Relaxed surfaces of Ge4Te3S (R3m)

Miller indices refer to the conventional cell with roughly a = 8.2 Å, c = 10.7 Å. A slab's termination, or an adsorbate's site, needn't be the most stable one. Unless it was free, the lattice is the bulk crystal's, which may come from another functional.

A (10-11) slab (12 Ge, 3 S and 9 Te atoms), relaxed in r2SCAN+rVV10 with the first 8 atoms held:
24
Lattice="5.9342 0 0 -0.2763 5.9278 0 0 0 29.1415" pbc="T T F"
Te 2.53 0.407 13.052
Te 5.369 3.381 13.052
Ge 5.307 0.598 13.235
Ge 2.306 3.463 13.402
S 2.436 3.339 15.856
Te 5.369 0.539 16.023
Ge 2.306 0.892 16.09
Ge 4.874 3.583 16.09
Te 2.631 0.289 7.139
Te 5.491 3.286 7.139
Ge 5.395 0.515 7.397
Ge 2.325 3.445 7.482
Ge 2.48 0.733 9.896
S 2.576 3.205 9.883
Ge 5.041 3.416 9.896
Te 5.565 0.352 10.123
Te 2.34 0.576 19.127
Te 5.191 3.564 19.127
Ge 5.179 0.72 19.242
Ge 2.046 3.711 19.265
S 2.275 3.493 21.651
Ge 2.172 1.055 21.835
Ge 4.705 3.709 21.835
Te 5.298 0.607 22.046

A (11-20) slab (12 Ge, 3 S and 9 Te atoms), relaxed in r2SCAN+rVV10:
24
Lattice="5.9342 0 0 0.5527 8.5676 0 0 0 26.566" pbc="T T F"
Te 6.111 6.414 7.063
Ge 3.395 6.411 7.518
Te 3.134 4.153 9.087
Ge 0.38 4.553 9.098
Ge 0.743 8.234 9.149
S 3.169 8.048 9.288
Ge 3.379 6.455 11.082
Te 5.946 2.145 11.203
Te 6.185 6.406 11.193
Ge 3.193 2.296 11.435
Ge 0.105 0.242 13.283
S 2.961 3.877 13.283
Ge 0.525 4.002 13.283
Te 3.395 8.481 13.283
Ge 3.193 2.296 15.131
Te 5.946 2.145 15.363
Te 6.185 6.406 15.373
Ge 3.379 6.455 15.484
S 3.169 8.048 17.278
Ge 0.743 8.234 17.417
Te 3.134 4.153 17.478
Ge 0.38 4.553 17.468
Ge 3.395 6.411 19.048
Te 6.111 6.414 19.503

A (10-14) slab (40 Ge, 10 S and 30 Te atoms), relaxed in r2SCAN+rVV10 with the first 28 atoms held:
80
Lattice="10.1176 0 0 0 16.389 0 0 0 26.8228" pbc="T T F"
Ge 7.259 1.86 11.136
Ge 7.259 6.335 11.136
Ge 7.259 10.054 11.136
Ge 7.259 14.529 11.136
S 8.689 0 11.88
S 8.689 8.195 11.88
Te 8.784 4.097 12.155
Te 8.784 12.292 12.155
Ge 3.848 0 12.457
Ge 3.634 4.097 12.508
Ge 3.848 8.195 12.457
Ge 3.634 12.292 12.508
Te 5.477 2.056 13.407
Te 5.477 6.139 13.407
Te 5.477 10.25 13.407
Te 5.477 14.333 13.407
Ge 0.622 2.238 13.649
Ge 0.622 5.957 13.649
Ge 0.622 10.432 13.649
Ge 0.622 14.152 13.649
S 2.052 4.097 14.392
S 2.052 12.292 14.392
Te 2.147 0 14.668
Te 2.147 8.195 14.668
Ge 7.115 0 15.021
Ge 7.329 4.097 14.97
Ge 7.115 8.195 15.021
Ge 7.329 12.292 14.97
Te 1.886 4.091 7.281
Ge 6.834 8.273 7.495
Ge 6.817 16.322 7.511
Ge 6.573 4.099 7.731
Ge 6.684 12.298 7.813
Te 8.378 2.055 8.307
Te 8.389 6.135 8.291
Te 8.514 10.306 8.306
Te 8.502 14.303 8.314
Ge 3.624 2.417 8.572
Ge 3.622 5.786 8.572
Ge 3.912 10.57 8.883
Ge 3.91 14.026 8.897
Ge 0.38 4.101 9.707
S 5.072 4.102 9.679
Te 5.253 8.351 9.742
Te 5.245 16.249 9.773
S 5.31 12.298 9.937
Ge 0.045 0.037 9.977
Ge 0.034 8.156 9.965
Ge 0.293 12.28 9.97
Te 1.934 2.049 10.837
Te 1.935 6.152 10.826
Te 1.966 10.223 10.89
Te 1.962 14.351 10.897
Te 8.952 2.052 15.944
Te 8.934 6.197 15.929
Te 8.936 10.193 15.929
Te 8.961 14.339 15.93
Ge 4.138 1.888 16.22
Ge 4.086 10.041 16.245
Ge 4.126 14.507 16.21
Ge 4.086 6.348 16.254
S 5.53 8.199 16.9
S 5.544 16.384 16.87
Ge 0.967 0.004 17.331
Te 5.718 4.004 17.292
Te 5.718 12.383 17.255
Ge 0.917 4.16 17.417
Ge 0.923 12.235 17.405
Ge 0.954 8.198 17.561
Ge 7.845 13.821 18.429
Te 2.399 2.005 18.46
Ge 7.836 2.571 18.451
Ge 7.891 6.147 18.523
Te 2.515 6.17 18.536
Te 2.515 10.233 18.529
Ge 7.89 10.237 18.525
Te 2.406 14.378 18.456
S 9.269 12.1 19.138
S 9.275 4.296 19.157
Te 9.325 8.203 19.673

A (21-31) slab (16 Ge, 4 S and 12 Te atoms), relaxed in r2SCAN+rVV10 with the first 16 atoms held:
32
Lattice="5.9342 0 0 0.829 13.4888 0 0 0 25.9845" pbc="T T F"
Te 0.289 4.101 11.047
Ge 3.352 4.448 10.952
Te 3.68 10.841 11.038
Ge 0.903 11.093 11.119
S 2.945 1.217 12.27
Te 0.565 8.187 12.335
Ge 0.508 1.539 12.373
Ge 3.629 8.414 12.613
Te 3.404 5.515 13.641
Te 0.841 12.264 13.65
Ge 3.905 12.611 13.554
Ge 0.627 5.767 13.721
Te 0.289 2.861 14.937
S 3.498 9.38 14.873
Ge 1.06 9.702 14.976
Ge 3.352 3.088 15.216
Te 6.141 5.443 7.147
Ge 3.41 5.338 7.546
Te 3.166 2.752 8.421
Ge 0.423 3 8.488
Ge 0.729 6.542 9.662
S 3.153 6.463 9.714
Te 5.904 0.123 9.829
Ge 3.191 0.175 10.097
Ge 3.648 7.181 15.923
Te 0.442 6.973 16.253
Te 3.141 0.168 16.361
Ge 0.378 0.527 16.508
S 3.157 4.013 17.389
Ge 0.719 4.116 17.415
Ge 3.381 1.849 18.513
Te 0.18 1.727 18.947
